Relaxed structures from a DFT study of F on O's site in amorphous In-Ga oxide (In:Ga = 2:1)

They can include metastable forms and reference structures, such as a clean host or a free molecule. Learned potentials proposed many of the starting structures, and made any amorphous part.

A periodic cell (FGa24In48O107, charge +1), relaxed in r2SCAN:
180
Lattice="13.109 0 0 0 13.109 0 0 0 13.109" pbc="T T T"
O 6.363 0.918 0.112
In 10.457 1.123 0.078
O 5.673 6.694 0.118
O 1.651 9.822 0.228
In 3.76 10.153 0.222
In 0.329 11.397 0.412
O 8.929 12.656 0.473
In 4.357 0.791 0.629
O 8.773 2.167 0.74
O 0.801 5.09 0.733
O 4.206 2.915 0.826
O 7.024 4.188 0.789
Ga 10.568 9.178 0.929
O 1.004 2.133 1.021
O 11.367 7.477 0.975
O 3.531 12.061 0.978
O 10.796 4.648 1.059
In 7.12 9.922 1.064
In 12.627 3.692 1.489
In 0.441 7.149 1.497
In 2.687 4.566 1.646
O 11.934 10.301 1.617
In 8.945 3.971 1.742
O 5.057 9.338 1.704
O 9.173 10.123 1.81
In 7.52 0.508 1.857
Ga 5.66 3.62 1.897
O 8.721 6.11 1.882
In 4.752 7.205 1.929
O 2.604 6.79 1.991
O 6.439 11.729 2.018
In 10.383 11.923 1.998
O 11.295 0.691 2.149
O 0.945 12.287 2.211
Ga 10.605 6.447 2.44
O 4.599 5.03 2.461
Ga 2.733 12.378 2.625
In 0.257 1.106 2.671
F 6.798 7.625 2.707
O 3.671 0.861 2.836
O 12.377 5.908 2.919
O 6.309 2.179 2.965
O 0.779 8.541 3.004
O 12.129 2.873 3.348
O 1.61 3.727 3.258
O 10.44 8.314 3.258
O 8.884 0.044 3.417
O 9.202 3.16 3.554
In 5.484 10.781 3.644
Ga 7.945 6.347 3.681
In 12.534 9.906 3.674
O 6.712 4.93 3.789
Ga 9.375 9.81 3.763
O 3.365 11.08 3.755
In 10.418 1.584 3.955
In 2.249 7.42 3.961
O 10.778 11.07 4.007
O 9.795 5.905 4.139
O 4.326 7.095 4.235
O 7.638 10.409 4.188
In 12.905 4.582 4.427
O 1.138 0.996 4.513
In 4.925 1.253 4.493
Ga 4.911 5.296 4.457
Ga 2.231 2.646 4.714
In 7.537 3.204 4.672
O 3.886 3.817 4.894
O 0.611 11.294 4.874
O 5.847 12.537 4.966
In 8.005 12.384 5.236
O 1.206 6.191 5.303
O 7.566 7.189 5.282
In 10.465 7.506 5.299
Ga 2.326 10.717 5.251
O 2.438 8.868 5.524
O 11.59 0.952 5.583
O 12.172 8.769 5.579
O 5.258 9.693 5.551
O 9.445 9.315 5.661
Ga 0.105 12.936 5.744
O 8.83 1.5 5.831
O 3.374 1.634 5.914
O 6.102 2.361 5.915
O 1.029 3.523 5.901
In 7.354 9.219 6.02
O 11.528 4.082 6.066
O 5.255 5.698 6.324
O 7.989 4.464 6.369
In 4.45 7.887 6.405
In 0.795 8.059 6.641
In 11.041 10.456 6.555
O 9.589 11.995 6.641
O 2.999 11.608 6.705
Ga 7.027 6.082 6.78
Ga 1.325 5.058 6.932
Ga 10.145 0.599 6.959
In 12.56 2.519 7.023
In 4.321 3.411 7
O 7.181 11.188 6.98
In 5.126 11.514 6.978
In 9.933 4.739 7.145
O 9.738 6.855 7.108
O 12.3 11.979 7.145
O 0.822 0.857 7.243
In 7.536 2.391 7.505
O 6.448 7.939 7.462
O 0.2 6.369 7.633
In 2.876 0.481 7.675
O 2.953 4.917 7.755
O 0.755 9.74 7.805
O 4.952 0.296 8.026
O 3.068 7.74 8.005
O 8.572 0.657 8.347
O 11.212 1.406 8.271
O 10.777 9.361 8.337
O 5.851 3.246 8.505
O 0.391 3.847 8.49
O 8.977 3.457 8.634
O 4.578 10.212 8.579
Ga 10.329 7.579 8.731
In 2.554 10.165 8.749
O 3.138 2.311 8.79
O 7.12 5.84 8.758
In 8.078 11.742 8.793
In 12.974 12.945 8.919
O 10.676 5.516 9.034
Ga 3.048 6.231 9.072
Ga 7.042 7.826 9.229
O 2.114 12.286 9.338
Ga 1.542 2.816 9.512
In 12.738 5.632 9.475
In 12.582 9.563 9.456
O 7.502 9.764 9.476
In 9.635 1.849 9.84
Ga 5.979 4.629 9.819
In 5.41 1.177 9.899
O 8.846 7.572 9.913
O 11.88 7.632 9.955
O 0.432 1.453 10.085
In 8.923 5.217 10.135
O 6.391 12.328 10.099
O 4.468 5.72 10.22
O 1.613 6.065 10.239
O 12.183 11.467 10.151
O 1.368 9.433 10.37
In 5.573 10.323 10.425
O 5.857 8.108 10.632
O 9.169 11.482 10.746
O 7.668 1.418 10.813
O 5.49 3.072 11.018
O 10.689 0.694 11.137
Ga 2.721 12.513 11.114
O 1.682 3.407 11.327
O 9.544 3.431 11.336
O 7.184 5.004 11.285
In 8.646 9.405 11.275
Ga 10.872 11.963 11.303
O 3.814 11.027 11.405
O 3.809 0.926 11.527
O 12.372 5.193 11.533
Ga 4.751 6.983 11.662
In 3.705 3.411 11.895
Ga 1.739 8.616 11.914
In 7.541 12.641 11.903
Ga 1.304 5.408 12.008
O 9.735 5.969 12.047
In 11.443 7.251 11.962
O 10.657 9.307 12.148
In 0.516 1.647 12.151
In 7.384 2.898 12.226
O 3.519 8.24 12.213
O 6.837 10.638 12.226
O 1.261 12.776 12.207
Ga 10.872 4.306 12.279
O 0.568 7.318 12.478
O 3.125 5.258 12.671
O 11.85 2.676 12.795
In 7.741 6.359 13.042
O 11.554 12.233 13.013
O 8.183 8.4 13.083

A periodic cell (FGa24In48O107, charge +1), relaxed in HSE06:
180
Lattice="13.109 0 0 0 13.109 0 0 0 13.109" pbc="T T T"
O 6.381 0.883 0.126
In 10.46 1.121 0.075
O 5.657 6.662 0.113
O 1.649 9.841 0.213
In 3.751 10.141 0.219
In 0.344 11.418 0.41
O 8.949 12.665 0.488
In 4.38 0.762 0.606
O 8.779 2.171 0.713
O 4.211 2.868 0.806
O 7.015 4.161 0.79
O 0.768 5.075 0.753
O 0.966 2.124 1.014
O 10.777 4.614 1.035
O 11.36 7.466 0.989
Ga 10.586 9.177 0.955
O 3.553 12.05 0.97
In 7.106 9.918 1.053
In 12.596 3.667 1.465
In 0.416 7.113 1.522
O 11.943 10.318 1.616
In 8.935 3.956 1.736
In 2.664 4.563 1.662
O 5.056 9.311 1.663
O 9.17 10.124 1.796
In 7.526 0.492 1.863
Ga 5.64 3.588 1.882
O 8.711 6.086 1.878
In 4.732 7.184 1.92
O 2.583 6.771 2.003
O 6.452 11.705 2.039
In 10.389 11.922 1.989
O 11.298 0.682 2.148
O 0.974 12.307 2.195
O 4.584 4.991 2.466
Ga 10.584 6.448 2.45
Ga 2.76 12.368 2.615
In 0.261 1.106 2.669
F 6.783 7.6 2.709
O 3.71 0.833 2.837
O 12.345 5.89 2.93
O 6.308 2.177 2.97
O 0.752 8.518 3.013
O 10.401 8.317 3.249
O 12.122 2.872 3.33
O 1.619 3.711 3.271
O 8.878 0.053 3.424
O 9.18 3.139 3.542
Ga 7.931 6.348 3.687
In 12.544 9.922 3.672
In 5.498 10.795 3.669
O 3.382 11.064 3.745
O 6.696 4.945 3.82
Ga 9.37 9.83 3.755
In 10.415 1.582 3.944
In 2.242 7.421 3.964
O 10.782 11.071 3.977
O 9.778 5.918 4.136
O 4.308 7.1 4.192
O 7.644 10.427 4.205
In 12.895 4.563 4.421
O 1.118 1.012 4.511
In 4.941 1.242 4.495
Ga 4.897 5.312 4.47
Ga 2.227 2.654 4.735
In 7.53 3.224 4.675
O 0.631 11.298 4.859
O 3.857 3.868 4.971
O 5.863 12.542 4.979
Ga 2.344 10.713 5.247
In 8.01 12.398 5.245
O 1.177 6.203 5.296
O 7.617 7.218 5.29
In 10.416 7.528 5.287
O 2.425 8.861 5.532
O 11.578 0.959 5.573
O 12.141 8.788 5.558
O 5.267 9.692 5.564
O 9.445 9.347 5.662
Ga 0.099 12.942 5.731
O 8.812 1.509 5.838
O 3.381 1.624 5.893
O 6.101 2.373 5.908
O 1.02 3.537 5.909
In 7.361 9.243 6.025
O 11.528 4.081 6.075
O 5.264 5.808 6.307
O 7.994 4.488 6.368
In 4.468 7.893 6.42
In 0.74 8.075 6.597
In 11.029 10.467 6.566
O 9.595 12.016 6.631
O 3.034 11.625 6.673
Ga 7.039 6.113 6.779
Ga 10.132 0.624 6.95
Ga 1.338 5.078 6.922
In 12.558 2.524 7.032
In 4.282 3.378 7.031
O 7.185 11.207 6.996
In 5.136 11.526 7.001
In 9.937 4.743 7.148
O 9.796 6.85 7.108
O 12.317 11.967 7.127
O 0.819 0.854 7.233
In 7.524 2.414 7.499
O 6.492 7.97 7.468
In 2.875 0.465 7.665
O 0.262 6.4 7.665
O 2.959 4.947 7.756
O 0.783 9.707 7.819
O 4.941 0.304 8.059
O 3.148 7.775 8.064
O 8.552 0.67 8.35
O 11.198 1.419 8.255
O 10.821 9.345 8.323
O 5.842 3.283 8.486
O 0.376 3.853 8.495
O 8.971 3.464 8.62
O 4.583 10.258 8.605
O 3.092 2.315 8.728
Ga 10.346 7.578 8.738
O 7.122 5.86 8.764
In 2.576 10.093 8.77
In 8.071 11.76 8.81
In 13.008 12.917 8.898
O 10.68 5.518 9.041
Ga 3.047 6.243 9.088
Ga 7.064 7.849 9.231
O 2.118 12.255 9.325
Ga 1.519 2.804 9.501
In 12.745 5.641 9.477
In 12.601 9.553 9.455
O 7.521 9.783 9.495
In 9.623 1.858 9.824
Ga 5.975 4.644 9.815
In 5.431 1.153 9.93
O 8.859 7.588 9.907
O 11.882 7.635 9.977
O 0.424 1.429 10.072
In 8.922 5.23 10.131
O 12.178 11.462 10.123
O 6.414 12.33 10.115
O 4.473 5.74 10.241
O 1.615 6.044 10.26
O 1.37 9.409 10.381
In 5.595 10.342 10.435
O 5.873 8.139 10.629
O 7.653 1.423 10.822
O 9.183 11.479 10.75
O 5.474 3.071 11.004
O 10.638 0.7 11.137
Ga 2.734 12.489 11.096
O 1.699 3.362 11.313
O 9.542 3.441 11.305
O 7.19 4.993 11.279
In 8.647 9.412 11.293
Ga 10.885 11.983 11.281
O 3.827 11.007 11.409
O 3.841 0.884 11.503
O 12.369 5.192 11.531
Ga 4.781 7.024 11.65
In 3.706 3.408 11.903
Ga 1.728 8.601 11.933
In 7.574 12.646 11.912
Ga 1.283 5.401 12.029
O 9.727 5.967 12.043
In 11.43 7.242 11.975
In 0.524 1.639 12.137
In 7.391 2.909 12.214
O 3.508 8.224 12.218
O 10.633 9.272 12.178
O 6.864 10.661 12.231
O 1.285 12.781 12.198
Ga 10.865 4.297 12.261
O 0.56 7.309 12.508
O 3.076 5.198 12.711
O 11.849 2.658 12.763
O 11.58 12.242 12.985
In 7.733 6.353 13.05
O 8.118 8.391 13.061

A periodic cell (FGa24In48O107, charge -1), relaxed in r2SCAN:
180
Lattice="13.109 0 0 0 13.109 0 0 0 13.109" pbc="T T T"
O 6.315 0.887 0.076
In 10.554 1.11 0.132
In 7.804 6.394 0.208
O 1.735 9.738 0.275
In 0.339 11.28 0.416
In 4.198 0.93 0.451
O 8.956 12.673 0.502
O 4.509 3.037 0.643
O 8.858 2.198 0.746
O 3.689 12.026 0.72
O 1.995 1.79 0.788
O 10.92 4.443 0.828
O 0.915 4.888 0.784
O 7.107 4.267 0.863
Ga 10.612 9.222 0.917
In 7.045 9.902 0.984
In 4.34 6.871 1.074
O 11.4 7.53 1.124
O 5.064 9.031 1.169
In 2.659 3.873 1.458
In 9.087 4.022 1.731
In 0.477 7.132 1.684
O 11.965 10.302 1.682
In 7.48 0.51 1.84
In 12.611 3.904 1.849
O 9.211 10.082 1.853
O 8.985 6.084 2.008
O 2.555 7.194 1.967
O 6.479 11.677 1.971
In 10.394 11.946 2.019
Ga 5.718 3.824 2.061
F 6.355 6.858 2.131
O 1.106 12.299 2.087
O 11.49 0.679 2.167
O 4.186 4.993 2.377
Ga 2.924 12.217 2.382
In 0.555 1.148 2.518
O 3.731 0.739 2.736
Ga 10.594 6.62 2.71
O 6.324 2.105 2.904
O 12.396 5.805 2.913
O 1.456 3.155 3.003
O 0.721 8.595 3.17
O 8.93 0.073 3.368
O 11.972 2.927 3.512
O 10.478 8.35 3.5
O 9.208 3.198 3.591
In 5.643 10.702 3.63
O 3.412 10.881 3.553
O 6.19 4.647 3.723
Ga 6.234 7.928 3.717
Ga 9.396 9.864 3.822
In 12.484 9.952 3.77
In 10.418 1.547 3.934
In 2.581 7.96 3.876
O 10.768 11.142 4.05
O 4.531 7.24 4.294
O 7.778 10.599 4.334
In 4.912 1.221 4.389
Ga 4.585 5.342 4.406
O 1.003 1.023 4.538
In 7.466 3.315 4.592
O 10.413 5.842 4.564
In 12.059 4.61 4.748
Ga 1.929 2.711 4.776
O 0.602 11.382 4.805
O 5.886 12.564 4.869
O 3.136 4.333 5.079
O 7.352 7.37 5.118
Ga 2.349 10.928 5.11
O 1.593 6.683 5.221
In 8.056 12.499 5.274
In 10.452 7.619 5.545
O 11.479 0.875 5.62
O 5.341 9.851 5.63
O 12.171 8.884 5.726
O 2.565 9.161 5.676
Ga 0.03 13.001 5.723
O 8.754 1.411 5.847
O 3.343 1.879 5.768
O 6.029 2.393 5.83
O 0.674 3.767 5.789
O 9.467 9.419 5.798
In 7.421 9.368 6.163
O 7.874 4.52 6.299
O 5.18 5.468 6.277
O 3.114 12.024 6.308
O 11.084 3.711 6.363
Ga 1.714 5.256 6.351
Ga 6.866 6.142 6.597
In 0.84 8.118 6.615
In 11.094 10.504 6.725
In 5.129 11.7 6.842
In 4.356 3.527 6.913
In 4.376 8.477 6.854
O 9.632 11.993 6.918
Ga 10.152 0.651 7.014
O 7.171 11.361 7.01
O 0.791 0.986 7.23
O 9.458 6.962 7.234
O 12.473 11.95 7.162
In 12.555 2.621 7.268
In 9.679 4.844 7.271
O 0.277 6.242 7.392
O 6.406 7.986 7.419
In 2.832 0.597 7.526
In 7.512 2.384 7.45
O 2.827 4.84 7.777
O 4.902 0.377 7.904
O 0.778 9.622 7.992
O 3.05 7.763 8.257
O 4.484 10.2 8.33
O 8.577 0.763 8.383
O 11.262 1.308 8.379
O 5.843 3.184 8.45
O 10.778 9.305 8.435
O 7.067 5.886 8.638
O 8.864 3.488 8.711
O 3.205 2.305 8.765
O 0.273 3.745 8.794
Ga 10.295 7.548 8.842
In 8.212 11.819 8.768
In 13.036 12.946 8.938
O 10.7 5.595 9.016
In 2.526 10.036 9.044
Ga 2.995 6.119 9.067
Ga 7.142 7.777 9.13
O 2.109 12.205 9.182
In 12.836 5.692 9.341
O 7.595 9.806 9.352
Ga 1.658 2.855 9.568
In 12.533 9.508 9.596
Ga 6.195 4.545 9.667
In 5.155 1.19 9.794
In 9.702 1.848 9.878
O 8.813 7.578 9.997
O 6.403 12.445 10.009
O 0.702 1.367 10.132
O 4.505 5.549 10.149
O 11.888 7.561 10.08
O 12.135 11.469 10.092
In 5.67 10.429 10.187
O 1.632 6.134 10.298
O 5.789 8.236 10.313
In 9.143 5.128 10.365
O 1.245 9.439 10.601
O 9.209 11.509 10.75
O 7.964 1.42 11.023
O 5.505 2.904 10.974
Ga 2.677 12.384 10.974
O 7.311 4.67 11.143
O 3.737 10.811 11.051
O 10.856 0.736 11.2
O 10.079 3.421 11.211
O 1.937 3.488 11.334
Ga 4.856 7.061 11.299
In 8.667 9.418 11.262
Ga 10.912 12.008 11.315
O 3.745 0.728 11.38
O 12.517 5.142 11.489
In 3.98 3.909 11.774
In 7.55 12.664 11.891
Ga 1.699 8.461 12.024
Ga 1.294 5.386 12.06
In 11.412 7.102 12.111
O 3.506 8.063 12.073
O 6.838 10.654 12.094
O 1.226 12.53 12.083
In 0.925 1.523 12.161
O 9.608 6.075 12.166
O 10.677 9.242 12.155
Ga 11.43 3.887 12.262
In 7.247 2.804 12.36
O 0.534 7.202 12.64
O 5.749 6.387 12.723
O 3.111 5.428 12.801
O 11.55 12.127 13.045
O 12.34 2.414 13.072
O 8.117 8.434 13.065
In 3.816 10.111 13.082

A periodic cell (FGa24In48O107, charge -1), relaxed in HSE06:
180
Lattice="13.109 0 0 0 13.109 0 0 0 13.109" pbc="T T T"
O 6.326 0.879 0.079
In 10.553 1.093 0.126
In 7.8 6.418 0.239
O 1.709 9.743 0.26
In 4.214 0.912 0.445
In 0.335 11.296 0.435
O 8.964 12.678 0.517
O 4.504 3.012 0.624
O 8.875 2.198 0.721
O 3.696 12.02 0.736
O 1.988 1.775 0.793
O 7.114 4.249 0.842
O 10.924 4.422 0.803
O 0.938 4.842 0.768
Ga 10.624 9.235 0.93
In 7.014 9.912 0.98
In 4.328 6.855 1.077
O 11.403 7.539 1.124
O 5.052 9.019 1.121
In 2.662 3.835 1.449
In 9.094 4.005 1.709
In 0.477 7.146 1.688
O 11.972 10.315 1.694
In 7.487 0.502 1.841
In 12.611 3.917 1.831
O 9.22 10.087 1.858
Ga 5.724 3.797 2.035
O 9.005 6.058 1.994
O 2.546 7.188 1.97
O 6.491 11.676 1.987
In 10.389 11.946 2.029
F 6.366 6.888 2.141
O 1.119 12.315 2.091
O 11.496 0.669 2.165
O 4.188 4.963 2.344
Ga 2.934 12.237 2.395
In 0.557 1.15 2.527
O 3.75 0.751 2.736
Ga 10.6 6.622 2.708
O 6.332 2.09 2.889
O 12.408 5.801 2.885
O 1.456 3.141 2.998
O 0.722 8.601 3.173
O 8.933 0.078 3.374
O 11.958 2.94 3.483
O 10.463 8.344 3.499
O 9.192 3.177 3.57
In 5.655 10.696 3.643
O 3.428 10.924 3.576
O 6.182 4.62 3.693
Ga 6.188 7.968 3.718
Ga 9.401 9.868 3.824
In 12.501 9.967 3.779
In 10.42 1.544 3.915
In 2.561 7.923 3.893
O 10.778 11.133 4.045
O 4.508 7.21 4.222
In 4.939 1.225 4.378
Ga 4.589 5.333 4.372
O 7.794 10.617 4.352
O 0.993 1.038 4.545
O 10.457 5.86 4.55
In 7.476 3.348 4.593
In 12.061 4.596 4.732
Ga 1.934 2.724 4.772
O 0.618 11.388 4.813
O 5.894 12.572 4.881
O 3.137 4.34 5.065
O 7.31 7.401 5.118
Ga 2.363 10.925 5.122
O 1.558 6.681 5.235
In 8.057 12.507 5.283
In 10.466 7.627 5.536
O 11.466 0.875 5.601
O 12.172 8.896 5.725
O 2.569 9.151 5.676
O 5.33 9.872 5.668
Ga 0.02 13.006 5.722
O 3.362 1.892 5.754
O 6.051 2.402 5.815
O 0.675 3.778 5.785
O 9.464 9.411 5.801
O 8.747 1.404 5.866
O 5.199 5.458 6.233
In 7.416 9.382 6.152
O 7.894 4.554 6.28
O 3.115 12.017 6.334
O 11.113 3.75 6.38
Ga 1.71 5.261 6.368
Ga 6.861 6.159 6.58
In 0.832 8.126 6.617
In 11.077 10.505 6.73
In 4.377 3.549 6.875
In 4.381 8.544 6.926
In 5.133 11.718 6.854
O 9.623 11.995 6.917
Ga 10.152 0.646 7.007
O 7.168 11.368 7.02
O 0.784 0.986 7.233
O 9.513 6.947 7.224
O 12.454 11.956 7.155
In 12.556 2.628 7.277
In 9.679 4.839 7.286
O 0.325 6.264 7.442
O 6.41 8.018 7.426
In 2.832 0.615 7.501
In 7.507 2.372 7.452
O 2.86 4.846 7.762
O 4.89 0.382 7.913
O 0.794 9.614 8
O 3.081 7.765 8.288
O 8.567 0.758 8.395
O 11.254 1.317 8.363
O 5.835 3.204 8.422
O 10.81 9.285 8.419
O 4.469 10.234 8.368
O 7.053 5.911 8.613
O 8.857 3.477 8.69
O 3.182 2.277 8.778
O 0.283 3.746 8.792
Ga 10.296 7.544 8.847
In 8.183 11.832 8.784
In 13.041 12.936 8.931
O 10.69 5.596 9.039
Ga 2.997 6.111 9.069
Ga 7.131 7.794 9.136
In 2.516 10.05 9.067
O 2.096 12.2 9.202
In 12.832 5.687 9.358
O 7.576 9.83 9.383
Ga 1.642 2.83 9.581
Ga 6.196 4.562 9.629
In 12.538 9.499 9.589
In 5.108 1.177 9.8
In 9.7 1.844 9.871
O 8.807 7.607 9.983
O 6.387 12.457 10.028
O 0.672 1.356 10.146
O 11.882 7.561 10.097
O 12.135 11.459 10.079
O 4.514 5.553 10.152
In 5.666 10.44 10.22
O 1.634 6.105 10.299
O 5.787 8.241 10.328
In 9.149 5.119 10.384
O 1.239 9.416 10.597
O 9.211 11.503 10.751
O 7.995 1.414 11.047
O 5.491 2.875 10.965
Ga 2.663 12.373 10.988
O 7.31 4.632 11.097
O 3.732 10.809 11.075
O 10.839 0.728 11.198
O 10.118 3.427 11.167
O 1.948 3.463 11.335
Ga 4.856 7.062 11.313
In 8.656 9.423 11.276
Ga 10.915 12.006 11.303
O 3.736 0.706 11.393
O 12.52 5.142 11.496
In 3.983 3.898 11.762
In 7.564 12.671 11.895
Ga 1.688 8.448 12.025
Ga 1.304 5.376 12.064
In 11.394 7.097 12.12
O 3.49 8.054 12.069
O 6.85 10.677 12.102
O 1.223 12.53 12.101
In 0.93 1.515 12.169
Ga 11.452 3.861 12.247
O 9.578 6.095 12.165
O 10.651 9.223 12.173
In 7.237 2.793 12.344
O 5.753 6.391 12.736
O 0.534 7.187 12.654
O 3.124 5.413 12.784
O 11.548 12.111 13.034
O 12.338 2.39 13.06
O 8.078 8.449 13.068
In 3.779 10.105 13.097
